Relaxed structures: amorphous Si50P28Al22 oxide

A learned potential made each cell by melting and quenching, and DFT then relaxed it at 0 K.

A cell of the glass, with its volume free (Al7O65P9Si16), relaxed in r2SCAN+rVV10:
97
Lattice="11.2817 0 0 0 11.2817 0 0 0 11.2817" pbc="T T T"
O 5.582 6.703 0.058
O 0.641 0.469 0.226
O 3.736 4.422 0.45
Al 2.44 5.626 0.515
Si 6.852 5.802 0.581
Si 4.96 3.443 0.702
O 6.322 4.304 0.885
O 9.968 5.229 1.208
O 1.251 4.711 1.339
P 3.096 8.451 1.387
O 1.863 9.34 1.363
O 2.822 6.988 1.639
Al 1.425 11.059 1.587
O 3.035 0.552 1.801
O 4.824 2.358 1.996
Si 11.137 4.386 1.971
O 7.246 6.418 2.007
O 10.919 2.791 2.135
O 4.095 8.983 2.389
P 4.07 1.197 2.684
O 0.435 0.262 2.898
O 5.001 0.137 3.27
Si 11.029 1.65 3.311
O 11.059 5 3.515
Si 7.599 6.507 3.532
O 8.229 7.952 3.767
O 9.569 1.466 3.906
O 3.366 1.91 3.852
Al 4.354 9.825 3.869
O 8.634 5.362 4.013
O 7.748 10.508 4.323
O 6.214 6.243 4.415
O 0.765 2.279 4.465
P 10.061 5.205 4.656
O 4.941 8.355 4.74
Al 8.437 0.712 4.885
Si 8.258 9.108 4.86
O 3.026 10.298 4.863
Si 2.256 2.239 4.982
O 3.8 6.048 4.963
P 5.106 6.951 5.228
O 7.081 1.791 5.307
O 2.708 3.808 5.262
O 9.966 3.927 5.485
O 10.455 6.409 5.452
O 9.806 9.285 5.477
P 2.811 5.189 5.897
O 1.533 5.888 6.041
O 7.418 8.606 6.145
O 2.509 1.232 6.223
Si 3.142 10.988 6.299
O 9.289 0.215 6.444
O 5.37 3.213 6.517
P 6.712 2.428 6.618
O 4.748 11.117 6.613
O 5.362 6.848 6.686
P 9.901 10.143 6.768
O 7.704 3.425 7.113
Al 9.337 3.939 7.151
O 3.535 4.978 7.227
Al 11.253 5.992 7.153
O 0.063 10.135 7.186
O 2.54 10.11 7.528
O 6.572 1.341 7.707
O 9.661 5.492 7.701
Si 4.679 3.981 7.849
Si 7.6 8.817 7.752
O 9.132 9.44 7.914
Si 5.654 11.26 7.939
O 0.534 7.287 8.111
O 10.199 2.819 8.223
O 0.759 4.528 8.223
O 6.614 10.024 8.167
Al 5.879 6.627 8.36
Si 1.185 10.141 8.424
O 7.387 7.448 8.495
O 3.943 2.785 8.596
O 5.67 4.923 8.65
O 1.012 0.377 8.924
P 11.145 3.664 9.08
O 4.757 0.315 9.222
O 4.819 7.698 9.262
O 1.034 9.099 9.649
Si 0.714 7.438 9.69
Si 4.199 1.718 9.796
O 0.693 2.731 9.98
O 10.302 4.43 10.126
Si 1.245 1.223 10.269
O 1.846 6.549 10.422
O 2.822 1.441 10.527
O 10.573 7.054 10.498
P 5.228 8.115 10.681
O 5.26 2.393 10.786
Si 9.751 5.734 10.95
O 8.12 5.871 10.86
O 6.236 9.132 10.925
O 3.796 8.55 11.265

A cell of the glass, with its volume free (Al7O65P9Si16), relaxed in r2SCAN+rVV10:
97
Lattice="11.4372 0 0 0 11.4372 0 0 0 11.4372" pbc="T T T"
O 4.563 7.624 0.001
Si 4.032 2.305 0.056
O 8.39 6.688 0.23
O 10.911 2.389 0.407
Si 1.312 9.635 0.624
P 4.99 11.117 0.63
O 1.486 5.405 0.77
O 5.857 5.545 0.837
O 8.147 1.88 0.878
O 3.405 3.552 0.884
O 4.122 0.926 0.98
Si 4.96 6.776 1.329
O 0.017 8.982 1.33
Al 9.761 1.45 1.403
O 8.836 8.81 1.358
O 10.001 11.202 1.612
Si 2.699 4.813 1.662
Si 10.104 9.656 1.946
O 2.306 10.1 1.882
O 5.356 10.424 1.9
O 3.636 6.068 1.95
O 5.498 7.724 2.513
O 10.127 2.095 3.027
O 2.204 4.308 3.119
Al 5.287 9.262 3.184
P 2.235 10.704 3.313
O 2.134 0.712 3.416
O 10.088 9.425 3.566
O 3.598 10.082 3.923
O 1.163 9.894 4.095
P 10.165 1.649 4.457
P 1.975 5.057 4.489
O 0.987 6.118 4.472
O 10.784 0.271 4.64
O 5.859 9.864 4.702
Si 11.069 10.095 4.651
O 8.688 1.583 4.943
O 3.419 5.47 4.967
O 4.645 0.791 5.176
O 10.974 2.625 5.306
Si 4.543 10.572 5.295
O 1.718 3.794 5.377
O 5.097 3.114 5.914
O 5.814 5.808 5.973
Al 6.376 4.252 6.116
Si 4.276 6.278 6.106
O 4.135 7.835 6.096
O 10.947 9.611 6.147
P 5.045 1.655 6.398
P 0.686 3.137 6.397
Si 8.056 1.897 6.456
O 7.827 3.498 6.47
O 6.537 1.228 6.662
O 3.894 10.324 6.699
O 1.469 1.949 6.884
O 1.705 8.49 7.138
O 0.026 4.089 7.274
O 9.087 1.26 7.446
Al 3.378 8.794 7.363
Si 0.288 9.081 7.488
O 4.148 1.495 7.572
O 3.755 5.841 7.627
O 10.72 7.939 8.062
O 2.756 3.729 8.329
Al 2.563 1.943 8.495
O 0.428 10.204 8.626
P 3.447 4.944 8.824
O 3.826 8.608 9.039
Al 9.175 1.399 9.154
O 1.203 1.187 9.279
O 9.3 6.117 9.294
Si 10.348 7.335 9.466
O 9.923 2.947 9.557
O 4.73 4.712 9.606
O 7.542 1.611 9.71
Si 0.312 11.398 9.723
O 2.507 5.756 9.76
O 10.182 0.267 9.952
O 3.513 1.993 10.072
O 0.551 4.063 10.279
O 7.454 4.536 10.259
O 0.174 6.754 10.308
O 9.622 8.459 10.44
Si 8.678 5.45 10.626
Si 1.15 5.545 10.648
Si 3.728 8.704 10.606
P 10.665 3.418 10.762
Al 5.887 4.529 10.911
O 7.127 8.791 10.94
O 4.244 10.241 11.078
Si 7.036 1.652 11.198
O 2.207 8.604 11.206
O 0.921 10.879 11.161
O 6.258 0.211 11.415
O 5.71 2.749 11.395
O 9.849 4.585 11.414
P 8.39 8.246 11.411

A cell of the glass, with its volume free (Al7O65P9Si16), relaxed in r2SCAN+rVV10:
97
Lattice="11.2079 0 0 0 11.2079 0 0 0 11.2079" pbc="T T T"
O 7.733 1.214 0.182
O 9.411 3.476 0.342
O 6.967 4.401 0.286
O 2.85 9.451 0.45
O 8.391 8.657 0.531
O 1.608 0.294 0.61
O 0.335 9.253 0.744
O 9.059 6.039 0.796
Si 8.405 4.523 1.032
P 1.531 10.012 1.109
O 3.198 6.96 1.159
O 6.622 10.489 1.179
O 2.24 4.527 1.283
Si 7.666 9.345 1.817
Si 2.759 5.813 2.185
O 6.59 8.351 2.519
O 8.291 4.426 2.621
O 1.844 10.105 2.622
O 8.722 9.881 2.883
O 4.014 5.382 3.054
O 1.483 6.251 3.072
Al 7.647 4.092 4.13
Si 6.835 7.983 4.097
O 0.098 8.243 4.103
Al 0.997 9.825 4.1
Al 9.531 9.069 4.25
O 8.392 7.675 4.305
O 5.956 4.206 4.424
Si 4.969 5.433 4.367
Si 0.777 6.78 4.407
O 5.813 6.796 4.431
O 10.707 10.652 4.427
O 7.98 2.408 4.478
O 10.693 5.91 4.902
O 6.393 9.288 5.002
O 6.33 0.739 5.239
O 1.486 4.022 5.172
O 8.545 4.854 5.497
O 1.982 9.773 5.511
O 11.182 2.038 5.625
O 3.91 5.427 5.632
O 1.842 6.884 5.626
Al 10.386 0.525 5.748
P 7.539 1.603 5.66
O 4.229 10.612 5.832
Si 5.825 10.494 5.855
P 9.839 5.333 6.036
O 8.675 0.701 6.081
P 0.697 3.272 6.138
O 9.351 9.161 6.072
P 3.21 6.589 6.379
O 4.028 7.776 6.556
P 2.866 10.406 6.589
O 2.314 0.694 6.664
O 10.666 4.189 6.709
O 7.103 2.509 6.841
O 9.637 6.366 7.154
O 10.755 10.862 7.264
P 9.931 9.603 7.383
O 6.413 10.583 7.36
O 1.405 2.918 7.484
O 2.725 5.882 7.688
O 2.936 9.843 7.932
Si 2.244 1.582 8.033
O 10.857 8.498 7.959
Si 7.487 3.054 8.371
O 8.758 9.761 8.384
Si 10.375 7.018 8.482
Si 7.124 9.773 8.532
O 3.672 1.943 8.607
O 7.768 4.626 8.564
O 6.483 8.306 8.565
O 0.424 6.113 8.828
O 8.605 2.103 8.975
Si 2.005 6.091 9.114
O 1.363 0.924 9.207
O 6.077 3.065 9.282
O 5.201 5.89 9.295
Si 5.79 7.335 9.665
O 9.432 7.287 9.708
Al 4.723 2.187 9.936
Al 6.558 4.864 9.873
O 2.424 7.395 9.926
O 6.932 10.532 9.938
O 2.268 4.747 10
O 7.08 6.774 10.511
O 4.822 8.209 10.614
Si 0.829 1.185 10.699
Al 9.113 2.042 10.657
O 10.49 1.032 10.798
O 5.29 0.845 10.93
O 1.333 2.742 11.091
O 3.822 3.177 11.108
Si 8.556 7.21 11.064
Si 3.313 7.998 11.137
P 6.648 0.214 11.172
P 2.444 3.775 11.174

A cell of the glass, with its volume free (Al7O65P9Si16), relaxed in r2SCAN+rVV10:
97
Lattice="11.2057 0 0 0 11.2057 0 0 0 11.2057" pbc="T T T"
O 11.17 6.677 0.334
O 0.863 0.575 0.373
Al 8.285 2.041 0.662
O 3.223 11.072 0.673
O 8.58 6.75 0.959
O 6.04 7.532 0.996
P 1.899 0.156 1.371
O 7.48 0.706 1.423
Si 7.179 6.725 1.748
P 0.322 6.936 1.843
O 1.813 7.314 1.771
O 6.885 5.093 1.93
O 8.658 3.3 1.999
O 10.755 8.315 2.085
O 1.499 10.13 2.137
O 2.108 1.326 2.368
O 8.616 9.685 2.46
O 11.119 5.862 2.744
Al 2.259 8.671 2.747
Si 7.646 10.994 2.727
P 7.827 4.224 2.798
O 3.914 8.916 3.064
O 6.275 10.229 3.202
O 7.205 7.218 3.284
Si 9.867 9.053 3.253
O 4.115 0.291 3.655
O 6.813 3.383 3.668
O 8.578 5.136 3.816
Si 4.804 10.04 3.794
O 8.233 0.73 3.892
Si 2.708 1.025 3.895
O 1.195 8.316 4.147
O 10.457 10.206 4.161
Si 8.334 6.745 4.342
O 9.512 7.793 4.276
O 1.717 0.151 4.745
O 3.01 2.39 4.696
P 6.681 3.237 5.233
O 5.43 2.446 5.415
O 4.768 9.625 5.393
Al 0.219 10.897 5.387
Al 8.709 0.968 5.501
P 1.268 8.236 5.634
O 6.336 4.637 5.731
O 5.134 7.072 5.661
O 7.926 2.63 5.795
O 7.754 6.693 5.862
O 2.712 7.838 5.931
O 10.402 0.948 6.129
Si 3.882 2.334 6.059
O 0.402 7.007 6.148
Si 4.267 8.352 6.221
Si 6.285 6.164 6.284
O 0.757 9.452 6.365
O 7.887 10.924 6.429
O 3.371 3.639 6.916
O 4.087 1.074 6.977
O 1.284 4.906 6.978
O 1.228 2.388 7.211
P 0.594 6.176 7.485
P 1.997 3.584 7.732
Al 10.736 1.72 7.806
O 5.872 6.03 7.827
O 4.173 8.49 7.8
O 10.369 5.875 7.946
P 7.948 11.159 7.944
O 8.817 1.159 8.219
O 10.332 3.331 8.323
Al 5.096 1.093 8.418
O 1.443 7.016 8.414
O 6.538 0.047 8.494
O 7.925 4.369 8.459
O 5.79 2.713 8.564
O 8.596 9.861 8.554
Si 9.518 4.579 8.75
Al 2.967 7.876 8.946
O 0.11 0.701 9.083
O 2.146 3.896 9.145
P 5.464 6.247 9.294
Si 6.784 3.616 9.425
O 4.032 0.378 9.543
O 4.003 6.519 9.526
O 6.316 7.476 9.688
O 9.453 7.795 9.905
O 5.918 4.986 10.015
O 2.637 9.221 9.978
Si 8.984 9.338 10.059
O 9.541 5.154 10.263
Si 3.688 10.354 10.448
Si 10.757 0.535 10.556
O 7.352 2.953 10.739
O 10.108 10.241 10.735
O 7.622 9.332 10.938
O 5.014 9.533 10.903
Si 9.665 6.589 10.959
Si 6.231 8.555 10.952
O 9.781 1.628 11.155

A cell of the glass, with its volume free (Al7O65P9Si16), relaxed in r2SCAN+rVV10:
97
Lattice="11.1121 0 0 0 11.1121 0 0 0 11.1121" pbc="T T T"
Si 10.902 1.3 0.208
Al 3.452 1.584 0.285
O 1.46 1.029 0.4
O 6.76 4.124 0.432
O 9.189 4.905 0.4
O 1.339 7.158 0.448
O 2.874 3.263 0.635
Al 5.12 10.038 0.609
O 5.123 1.98 0.684
Si 1.869 10.573 0.878
O 3.482 10.978 1.042
O 10.289 11.11 0.963
O 10.484 2.607 1.056
Si 5.94 3.153 1.379
Si 10.112 4.124 1.449
O 0.385 4.937 1.599
O 5.313 8.5 1.619
O 2.871 5.534 1.742
Si 1.364 6.179 1.675
P 3.287 4.071 1.838
O 6.171 10.884 1.861
O 4.791 4.162 2.065
O 1.119 10.122 2.208
Si 10.477 10.311 2.382
O 10.179 8.678 2.499
O 8.596 10.571 2.606
O 6.73 2.666 2.739
O 9.423 4.113 2.93
P 7.168 10.603 2.943
O 1.17 7.025 3.016
O 2.648 3.437 3.086
P 5.571 8.279 3.057
O 5.919 6.904 3.494
Si 10.892 7.67 3.547
O 6.769 9.181 3.574
O 10.658 0.105 3.749
O 4.274 8.806 3.844
O 4.574 1.842 4.042
O 9.985 6.443 4.041
O 6.876 0.455 4.131
O 2.035 1.149 4.149
Si 6.187 1.944 4.076
Si 9.162 5.061 4.213
Si 3.064 2.391 4.3
O 7.679 5.388 4.584
Si 0.623 0.667 4.776
O 0.205 8.594 4.77
Al 6.19 6.179 5.143
O 11.024 2.034 5.348
P 4.099 8.42 5.395
O 6.708 2.546 5.509
O 9.816 4.173 5.504
O 4.422 6.972 5.548
O 2.905 3.215 5.629
O 5.412 4.654 5.577
O 2.662 8.79 5.744
Si 1.053 9.128 5.989
O 0.909 10.741 5.998
O 5.129 9.275 6.125
P 10.42 3.041 6.318
P 6.194 3.697 6.458
O 6.886 6.953 6.698
O 0.519 3.608 7.081
O 7.393 4.307 7.137
Al 3.466 2.996 7.226
O 3.321 1.21 7.322
O 9.483 2.354 7.259
O 0.461 8.386 7.261
Al 6.041 8.332 7.372
O 5.209 3.118 7.468
O 9.526 6.533 7.544
O 0.951 5.905 7.842
Al 7.914 5.904 7.788
Si 10.919 7.109 8.041
O 5.465 0.328 8.239
O 7.015 9.493 8.245
O 2.547 4.017 8.307
O 3.372 10.055 8.339
P 3.898 0.375 8.436
P 1.075 4.443 8.36
O 4.788 7.767 8.373
O 7.87 0.613 8.783
Al 9.082 1.888 8.944
P 6.73 10.784 9.003
O 2.348 7.798 9.238
Si 3.737 8.602 9.198
O 7.614 5.716 9.489
O 0.326 4.161 9.579
O 10.896 7.678 9.57
O 3.591 1.061 9.733
O 8.318 3.176 9.713
O 10.47 1.304 9.794
Si 1.167 8.105 10.294
O 6.328 10.587 10.436
Si 7.966 4.512 10.496
O 4.187 9.085 10.613
O 1.37 9.646 10.753

A cell of the glass, with its volume free (Al7O65P9Si16), relaxed in r2SCAN+rVV10:
97
Lattice="11.349 0 0 0 11.349 0 0 0 11.349" pbc="T T T"
Al 9.728 5.364 0.13
O 3.679 6.214 0.299
O 11.074 1.403 0.403
O 5.909 9.752 0.386
O 6.911 2.755 0.905
O 1.155 8.704 0.913
O 10.823 4.373 1.062
Si 1.012 4.754 1.139
O 8.295 5.694 1.087
O 6.068 6.764 1.354
O 4.548 3.308 1.764
Al 0.219 2.026 1.949
O 1.607 3.371 1.89
O 1.316 6.137 1.886
P 6.068 3.2 1.999
Si 6.134 9.848 2.009
P 7.201 5.953 2.079
Si 1.142 7.717 2.216
O 6.099 0.077 2.341
O 6.486 4.661 2.544
O 7.483 9.185 2.484
O 1.198 0.695 2.664
O 4.853 9.103 2.702
Al 3.169 3.283 2.837
O 11.171 7.952 3.075
O 2.466 8.091 3.07
O 10.422 2.164 3.187
O 7.627 6.637 3.326
O 6.235 2.454 3.357
Si 6.673 0.889 3.612
Si 3.534 9.145 3.582
O 3.029 10.69 3.563
P 2.183 0.596 3.804
O 8.26 0.742 3.799
O 3.101 1.802 3.788
O 3.226 4.58 3.931
Al 7.766 8.302 3.953
Si 9.519 1.623 4.387
Si 10.813 8.255 4.656
O 9.251 8.509 4.755
O 5.848 0.454 4.904
O 0.26 9.655 5.002
O 6.471 8.602 5.068
O 1.569 0.481 5.223
O 8.926 2.857 5.187
O 3.705 8.83 5.175
O 10.325 0.623 5.432
Si 3.246 4.918 5.477
O 4.094 6.365 5.6
O 0.033 7.115 5.602
Si 0.209 11.024 5.826
O 4.188 3.756 6.204
O 1.876 5.063 6.23
P 3.738 7.718 6.262
O 8.372 5.47 6.424
Al 8.294 3.748 6.458
Al 5.702 0.274 6.551
O 6.58 3.19 6.642
Si 6.385 8.754 6.648
Al 1.044 6.467 6.827
O 2.43 7.663 6.983
P 5.158 3.047 7.132
O 4.804 1.563 7.244
O 4.898 8.129 7.159
O 6.439 10.267 7.173
O 7.461 7.857 7.386
O 0.363 10.721 7.426
Si 7.98 6.375 7.681
O 9.061 3.158 7.958
O 6.779 5.537 8.428
O 0.321 6.346 8.369
O 4.991 3.623 8.555
O 9.106 6.621 8.771
Si 0.137 10.113 8.928
O 10.674 8.731 8.963
O 3.401 5.559 9.191
Si 10.568 7.102 9.241
O 0.35 2.184 9.405
P 8.761 3.127 9.431
Si 6.197 4.39 9.353
O 4.922 10.092 9.413
O 7.218 3.124 9.591
O 1.517 9.852 9.781
O 10.674 11.219 9.831
O 9.252 1.802 10.08
P 10.829 1.372 10.243
O 9.297 4.3 10.178
O 1.985 7.319 10.261
P 2.697 5.947 10.403
O 5.384 7.771 10.377
P 4.951 9.29 10.616
O 5.821 5.069 10.753
O 10.569 6.726 10.823
Si 2.013 8.818 10.904
O 1.715 4.901 11
Si 5.254 6.455 11.322
O 3.551 9.168 11.346
